Relaxed structures: I-42m Ag2ZnSnS4(001) on R-3m NaInS2(10-14)

2 cells of Ag2ZnSnS4(001) on 2 of NaInS2(10-14), with [110] along [1-210]; the film is strained by +2.5% and −1.2% in the plane and −0.8% along its normal. The learned potential PET-MAD placed the film on the substrate, for up to three pairs of terminations. DFT then relaxed up to 6 Å on each side of the interface, with the rest of the substrate held and the rest of the film rigid, and the same atoms of each slab alone.

The interface (16 Ag, 14 In, 14 Na, 60 S, 8 Sn and 8 Zn atoms), relaxed in r2SCAN+rVV10:
120
Lattice="7.6152 0 0 0 7.9018 0 0 0 56" pbc="T T F"
S 1.908 6.941 7.481
S 5.716 6.941 7.481
Na 0.003 4.764 7.642
Na 3.811 4.764 7.642
S 1.902 2.556 7.78
S 5.71 2.556 7.78
In 0.003 0.693 7.917
In 3.81 0.693 7.917
In 1.904 2.686 10.43
In 5.712 2.686 10.43
Na 1.904 6.601 10.39
Na 5.712 6.601 10.39
S 0 0.837 10.452
S 3.808 0.837 10.452
S 0 4.488 10.521
S 3.808 4.488 10.521
S 1.904 2.686 13.089
S 5.711 2.686 13.089
Na 0 0.563 13.188
Na 3.808 0.563 13.188
In 0 4.514 13.188
In 3.808 4.514 13.188
S 1.904 6.342 13.286
S 5.711 6.342 13.286
S 0 4.521 15.829
S 3.808 4.521 15.829
Na 1.904 2.398 15.927
Na 5.711 2.398 15.927
In 1.904 6.348 15.927
In 5.711 6.348 15.927
S 0 0.275 16.026
S 3.808 0.275 16.026
S 1.904 6.355 18.568
S 5.711 6.355 18.568
In 0 0.281 18.667
In 3.808 0.281 18.667
Na 0 4.232 18.667
Na 3.808 4.232 18.667
S 1.904 2.109 18.766
S 5.711 2.109 18.766
S 0.002 0.31 21.333
S 3.807 0.298 21.333
In 1.919 2.115 21.42
In 5.698 2.112 21.423
S 0.001 3.919 21.434
S 3.809 3.965 21.443
Na 1.874 6.083 21.444
Na 5.743 6.087 21.437
In 7.613 3.989 24.014
In 3.817 4.178 24.023
S 1.924 2.209 24.091
S 5.686 2.215 24.091
Na 0.009 0.166 24.245
Na 3.796 7.785 24.224
S 1.855 5.776 24.27
S 5.766 5.796 24.253
Ag 3.757 2.189 26.155
Ag 7.581 5.899 26.352
S 7.565 0.266 27.179
S 0.034 3.649 27.236
S 3.759 4.361 27.231
S 3.851 7.858 27.158
Sn 1.904 0.087 28.6
Zn 5.704 0.073 28.586
Zn 1.895 4.024 28.615
Sn 5.703 4.007 28.641
S 5.684 1.984 29.988
S 1.924 2.091 29.981
S 1.885 5.973 29.965
S 5.732 6.046 29.97
Ag 0.001 2.044 31.657
Ag 3.808 2.043 31.657
Ag 0 5.994 31.657
Ag 3.808 5.995 31.657
S 0.046 0.066 33.229
S 3.745 0.072 33.228
S 3.854 4.017 33.229
S 7.553 4.023 33.228
Zn 1.896 0.07 34.646
Zn 5.704 4.021 34.646
Sn 5.703 0.071 34.651
Sn 1.895 4.022 34.651
S 1.9 1.997 36.004
S 5.714 2.095 36.004
S 5.708 5.948 36.004
S 1.906 6.046 36.004
Ag 0 2.043 37.682
Ag 3.808 2.044 37.682
Ag 0.001 5.995 37.682
Ag 3.808 5.994 37.682
S 3.854 0.066 39.254
S 7.553 0.072 39.253
S 0.046 4.017 39.254
S 3.745 4.023 39.253
Sn 1.895 0.071 40.676
Zn 5.704 0.07 40.671
Zn 1.896 4.021 40.671
Sn 5.703 4.022 40.676
S 5.708 1.997 42.029
S 1.906 2.095 42.029
S 1.9 5.948 42.029
S 5.714 6.046 42.029
Ag 0.001 2.044 43.707
Ag 3.808 2.043 43.707
Ag 0 5.994 43.707
Ag 3.808 5.995 43.707
S 3.735 0.046 45.276
S 0.059 0.096 45.278
S 3.867 4.047 45.278
S 7.543 3.997 45.276
Zn 1.898 0.067 46.741
Sn 5.703 0.068 46.688
Sn 1.896 4.019 46.688
Zn 5.706 4.018 46.741
S 2.244 2.027 48.094
S 5.353 2.058 48.09
S 1.545 6.009 48.09
S 6.052 5.978 48.094
Ag 7.605 2.044 48.521
Ag 3.798 5.995 48.521

The strained slab of I-42m Ag2ZnSnS4(001) alone (16 Ag, 32 S, 8 Sn and 8 Zn atoms), relaxed in r2SCAN+rVV10:
64
Lattice="7.6152 0 0 0 7.9018 0 0 0 35.84" pbc="T T F"
Ag 3.806 2.051 7.009
Ag 7.613 6.002 7.009
S 7.59 0.389 7.431
S 0.025 3.711 7.431
S 3.782 4.34 7.432
S 3.832 7.663 7.431
Zn 5.711 0.074 8.84
Zn 1.903 4.025 8.84
Sn 1.903 0.074 8.896
Sn 5.711 4.024 8.896
S 5.694 1.996 10.25
S 1.929 2.101 10.251
S 1.886 5.947 10.25
S 5.736 6.052 10.251
Ag 0.006 2.034 11.929
Ag 3.814 2.033 11.929
Ag 0.006 5.984 11.929
Ag 3.814 5.985 11.929
S 0.052 0.056 13.5
S 3.751 0.062 13.499
S 3.86 4.007 13.5
S 7.558 4.013 13.499
Zn 1.902 0.059 14.918
Sn 5.708 0.061 14.923
Sn 1.901 4.012 14.923
Zn 5.709 4.01 14.918
S 1.906 1.987 16.276
S 5.719 2.085 16.276
S 5.713 5.938 16.276
S 1.912 6.036 16.276
Ag 0.006 2.033 17.954
Ag 3.814 2.034 17.954
Ag 0.006 5.985 17.954
Ag 3.814 5.984 17.954
S 3.86 0.056 19.525
S 7.558 0.062 19.524
S 0.052 4.007 19.525
S 3.751 4.013 19.524
Sn 1.901 0.061 20.948
Zn 5.709 0.059 20.943
Zn 1.902 4.01 20.943
Sn 5.708 4.012 20.948
S 5.713 1.987 22.301
S 1.912 2.085 22.301
S 1.906 5.938 22.301
S 5.719 6.036 22.301
Ag 0.006 2.034 23.979
Ag 3.814 2.033 23.979
Ag 0.006 5.984 23.979
Ag 3.814 5.985 23.979
S 3.74 0.036 25.547
S 0.065 0.086 25.55
S 3.872 4.037 25.55
S 7.548 3.987 25.547
Zn 1.904 0.057 27.013
Sn 5.709 0.058 26.959
Sn 1.901 4.009 26.959
Zn 5.711 4.008 27.013
S 2.25 2.017 28.365
S 5.358 2.048 28.362
S 1.55 5.999 28.362
S 6.058 5.968 28.365
Ag 7.611 2.034 28.793
Ag 3.803 5.985 28.793
